Relaxed structures from a DFT study of interstitial H in amorphous In-Ga-Zn oxide (In:Ga:Zn = 1:4:1)

They can include metastable forms and reference structures, such as a clean host or a free molecule. Learned potentials proposed many of the starting structures, and made any amorphous part.

A periodic cell (Ga48HIn12O102Zn12, charge -1), relaxed in HSE06:
175
Lattice="13.0809 0 0 0 13.0809 0 0 0 13.0809" pbc="T T T"
Ga 0.546 5.827 0
O 4.355 8.453 0.116
Ga 1.237 11.023 0.218
O 9.073 1.913 0.425
O 9.28 8.558 0.599
O 2.161 12.603 0.552
O 0.101 1.74 0.819
O 1.457 7.157 0.843
O 3.3 3.818 1.046
Ga 4.892 4.746 1.089
O 7.913 12.827 1.146
O 4.655 11.274 1.15
Zn 6.553 11.428 1.329
O 9.299 5.203 1.367
O 11.821 8.419 1.421
Ga 11.332 12.132 1.443
In 6.829 1.778 1.463
O 6.404 3.886 1.513
O 12.51 5.732 1.581
O 13 11.511 1.565
O 1.899 9.953 1.678
Ga 4.912 7.976 1.756
O 6.728 8.228 1.778
Ga 9.854 2.002 2.106
Ga 10.218 9.091 2.107
Ga 10.94 5.019 2.203
O 4.503 6.215 2.195
Ga 0.247 7.357 2.225
Ga 1.889 0.048 2.264
Ga 3.495 10.563 2.35
O 10.316 10.868 2.336
O 10.603 0.404 2.44
O 3.256 1.322 2.427
O 11.226 3.183 2.442
Ga 12.869 2.285 2.501
Ga 2.81 3.068 2.641
Zn 7.827 4.547 2.594
Zn 8.907 12.143 2.716
O 8.333 2.556 2.938
Zn 0.363 10.201 2.978
O 1.073 3.43 3.123
O 0.46 0.681 3.249
O 6.066 0.875 3.188
O 4.273 9.07 3.151
O 7.152 10.78 3.202
Ga 7.363 8.938 3.318
O 3.063 12.053 3.39
O 9.151 8.558 3.474
O 1.737 6.32 3.645
Ga 4.396 0.327 3.732
Ga 3.504 5.804 3.735
O 0.113 8.382 3.73
O 10.754 5.715 3.922
O 3.711 3.97 3.981
O 7.758 5.749 4.053
Zn 9.277 6.913 4.416
Zn 7.337 1.731 4.47
O 8.546 12.595 4.548
Zn 0.72 4.625 4.581
O 0.088 11.187 4.655
Ga 7.066 11.525 4.922
Ga 0.067 13.012 4.881
O 6.331 3.355 5.013
O 6.568 8.616 4.961
O 4.412 6.553 5.143
Ga 1.068 7.527 5.11
O 3.927 1.335 5.22
In 4.455 8.677 5.223
O 5.437 12.274 5.219
O 12.198 3.554 5.256
O 11.52 0.615 5.422
Ga 7.364 4.775 5.512
Ga 10.88 4.762 5.5
Ga 4.614 3.007 5.568
Ga 9.775 0.26 5.69
O 2.46 8.595 5.718
O 8.595 1.637 5.963
O 0.774 5.92 5.995
O 1.074 0.838 6.14
O 9.135 4.332 6.128
O 9.076 7.649 6.223
Ga 0.228 10.295 6.244
O 7.75 10.593 6.409
Ga 7.6 8.724 6.513
Ga 4.815 0.273 6.609
O 0.17 8.512 6.702
In 12.57 2.151 6.784
O 3.742 4.15 6.783
Ga 4.628 5.783 6.804
O 6.441 5.469 6.936
O 11.301 5.843 6.949
O 4.664 9.765 7.011
O 1.537 11.248 7.089
O 5.358 1.91 7.237
Ga 9.137 2.816 7.226
O 11.851 10.612 7.346
O 9.765 12.529 7.36
Zn 2.084 8.206 7.644
Ga 3.271 10.792 7.622
Ga 0.037 5.588 7.688
Ga 9.889 6.777 7.684
O 3.582 12.58 7.673
O 0.518 3.783 7.814
Ga 1.595 13.054 7.793
O 10.759 2.303 7.861
Ga 8.193 11.698 7.855
O 4.004 6.952 8.041
O 6.827 12.864 8.047
O 6.896 8.138 8.1
Ga 11.42 12.139 8.127
O 12.637 0.454 8.211
In 2.494 3.443 8.291
Zn 12.117 8.947 8.324
Ga 6.645 1.551 8.48
O 7.942 2.9 8.602
In 7.612 6.142 8.584
O 1.528 6.613 8.633
O 2.099 1.53 8.784
O 10.402 8.209 8.752
In 5.032 8.709 8.909
O 2.789 9.605 8.984
O 8.606 10.645 9.282
O 12.32 6.084 9.366
H 9.655 3.605 9.488
Ga 3.173 6.339 9.735
In 11.297 1.39 9.75
O 0.276 9.016 9.834
O 1.579 12.243 9.753
O 3.182 4.48 9.927
O 11.092 12.268 9.923
Ga 9.429 9.111 9.986
O 10.388 3.57 10.11
O 6.498 5.3 10.051
O 6.103 1.874 10.225
Ga 0.508 7.215 10.217
O 5.38 10.16 10.298
Ga 1.476 10.433 10.338
Ga 1.622 0.894 10.468
Zn 7.071 3.523 10.456
O 4.609 7.327 10.51
O 13.038 1.721 10.899
In 11.272 5.268 10.891
In 7.234 10.732 10.866
O 8.025 8.722 11.075
O 9.806 1.268 11.196
O 2.037 6.837 11.199
O 10.745 9.613 11.219
Ga 5.732 6.242 11.423
Ga 11.46 11.315 11.415
Ga 5.964 0.553 11.487
O 7.59 12.702 11.469
O 4.6 12.439 11.585
O 2.688 1.747 11.702
O 9.855 6.459 11.772
O 0.125 11.031 11.802
In 3.054 3.761 11.943
O 8.29 4.016 11.899
O 12.533 6.772 11.88
Ga 9.744 2.897 12.014
O 2.421 10.046 11.954
In 4.531 10.421 12.239
O 1.009 4.247 12.316
Ga 12.971 2.737 12.448
O 11.374 3.743 12.434
O 4.709 5.034 12.354
Ga 8.999 0.16 12.59
Zn 2.576 8.087 12.608
In 10.995 8.058 12.579
O 7.05 6.684 12.682
Ga 8.572 5.606 12.775
O 10.552 12.17 12.82
Zn 3.689 0.495 12.937
O 6.757 10.185 12.869
O 5.5 1.438 13.042
Ga 7.568 8.514 13.004

A periodic cell (Ga48In12O102Zn12), relaxed in r2SCAN:
174
Lattice="13.0809 0 0 0 13.0809 0 0 0 13.0809" pbc="T T T"
Ga 0.533 5.726 0.041
O 5.485 1.401 0.077
Ga 1.251 10.92 0.199
O 2.084 12.572 0.34
O 9.392 8.68 0.486
O 9.068 1.888 0.564
O 1.521 7.097 0.763
O 3.318 3.784 0.932
Ga 4.916 4.708 1.042
O 0.293 1.803 1.085
O 4.623 11.293 1.169
O 11.913 8.452 1.324
O 7.922 12.781 1.264
Zn 6.525 11.447 1.389
In 6.856 1.786 1.529
O 9.335 5.293 1.47
O 6.406 3.889 1.576
O 12.539 5.751 1.606
Ga 11.322 12.114 1.56
Ga 4.957 7.993 1.669
O 1.858 9.963 1.715
O 0.018 11.775 1.669
Ga 1.301 0.306 1.793
O 6.764 8.277 1.786
O 4.468 6.241 2.038
Ga 10.297 9.065 2.059
Ga 9.819 1.98 2.243
Ga 0.35 7.395 2.183
O 2.994 1.185 2.322
Ga 10.979 5.04 2.252
Ga 3.46 10.625 2.408
Ga 2.735 2.993 2.467
O 11.184 3.195 2.541
O 10.409 10.819 2.501
O 10.595 0.385 2.557
Zn 7.852 4.542 2.609
Ga 12.798 2.38 2.823
Zn 8.927 12.075 2.812
O 8.297 2.552 3.068
O 4.224 9.021 3.065
Zn 0.4 10.308 3.074
O 5.901 0.943 3.202
O 1.105 3.52 3.171
Ga 7.395 8.959 3.341
O 7.135 10.802 3.291
O 0.378 0.753 3.401
O 9.173 8.488 3.381
Ga 3.383 5.865 3.496
O 1.641 6.419 3.537
Ga 4.224 0.309 3.68
O 3.746 4.014 3.69
O 0.081 8.455 3.659
O 3.205 11.865 3.691
O 10.794 5.704 3.995
O 7.758 5.666 4.129
Zn 9.25 6.853 4.353
Zn 7.276 1.603 4.543
O 8.492 12.701 4.587
Zn 0.771 4.612 4.685
O 12.989 11.122 4.788
O 4.274 6.609 4.931
O 6.606 8.547 4.974
Ga 7.023 11.604 4.994
Ga 0.049 12.948 4.966
Ga 0.907 7.566 5.082
In 4.397 8.698 5.107
O 3.839 1.417 5.176
Ga 4.496 3.116 5.183
O 6.314 3.244 5.171
O 12.231 3.507 5.252
O 5.512 12.486 5.378
O 11.518 0.598 5.527
Ga 7.436 4.64 5.58
Ga 10.891 4.718 5.57
Ga 9.754 0.343 5.748
O 2.272 8.647 5.813
O 8.622 1.743 6.01
O 0.962 5.949 6.003
O 9.288 7.776 6.137
O 1.078 0.71 6.238
O 9.166 4.387 6.3
O 12.564 8.356 6.387
Ga 7.742 8.767 6.438
Ga 12.938 10.177 6.383
O 7.753 10.635 6.43
O 3.679 4.147 6.516
Ga 4.513 5.763 6.517
Ga 4.583 0.363 6.638
In 12.632 2.112 6.849
O 6.348 5.524 6.807
O 4.599 9.798 6.843
O 11.497 5.817 6.933
Ga 10.915 7.57 7.011
O 1.231 11.023 7.278
Ga 9.161 2.83 7.391
Ga 3.049 10.672 7.356
O 9.701 12.579 7.416
O 3.341 12.45 7.511
Zn 2.305 8.024 7.626
O 4.85 1.87 7.689
O 0.832 3.647 7.676
Ga 0.252 5.414 7.683
O 11.651 10.502 7.69
O 10.816 2.324 7.915
O 4.179 6.958 7.868
Ga 8.116 11.764 7.901
Ga 1.446 12.926 7.928
O 7.007 8.294 8.072
In 2.892 3.067 8.169
O 6.748 12.905 8.162
O 12.604 0.405 8.314
Ga 11.303 12.18 8.252
O 7.747 2.9 8.521
Ga 6.432 1.57 8.613
In 6.684 6.352 8.63
O 1.724 6.508 8.579
O 10.431 8.073 8.741
In 5.046 8.947 8.807
O 2.026 1.386 8.908
O 2.918 9.544 8.91
Zn 11.914 9.309 9.2
O 8.576 10.616 9.258
O 12.572 5.857 9.372
Ga 3.395 6.198 9.607
O 3.432 4.344 9.767
Ga 9.281 8.978 9.85
In 11.291 1.495 9.878
O 0.513 8.854 9.864
O 1.541 12.116 9.874
O 5.087 7.058 10.14
O 11.035 12.299 10.052
Ga 0.711 7.02 10.209
O 10.381 3.445 10.294
O 7.117 5.324 10.254
O 5.435 10.176 10.335
Ga 1.64 10.31 10.309
O 6.207 1.971 10.402
Zn 7.588 3.438 10.425
Ga 1.651 0.783 10.617
In 11.345 5.126 10.839
In 7.297 10.773 10.929
O 10.801 9.551 10.957
O 13.056 1.546 11.123
O 2.354 6.768 11.078
O 7.985 8.684 11.069
O 9.877 1.191 11.401
Ga 5.987 6.15 11.495
Ga 11.414 11.309 11.505
Ga 5.988 0.591 11.574
O 4.625 12.457 11.605
O 7.609 12.719 11.564
O 2.738 1.71 11.776
In 3.145 3.73 11.825
O 9.992 6.414 11.778
O 12.673 6.704 11.815
O 0 10.752 11.949
O 2.469 9.967 11.96
Ga 9.872 2.878 12.134
O 8.354 3.943 12.14
O 1.083 4.193 12.299
O 4.797 5.031 12.295
In 4.571 10.449 12.265
In 11.12 8.056 12.476
Ga 13.064 2.683 12.576
Zn 2.671 7.986 12.572
Ga 9.003 0.144 12.723
O 11.5 3.702 12.688
Ga 8.709 5.599 12.816
O 7.172 6.678 12.808
O 6.795 10.204 12.918
Ga 7.63 8.531 13.039
O 10.505 12.036 12.958
Zn 3.733 0.457 13.066
O 4.476 8.4 13.055
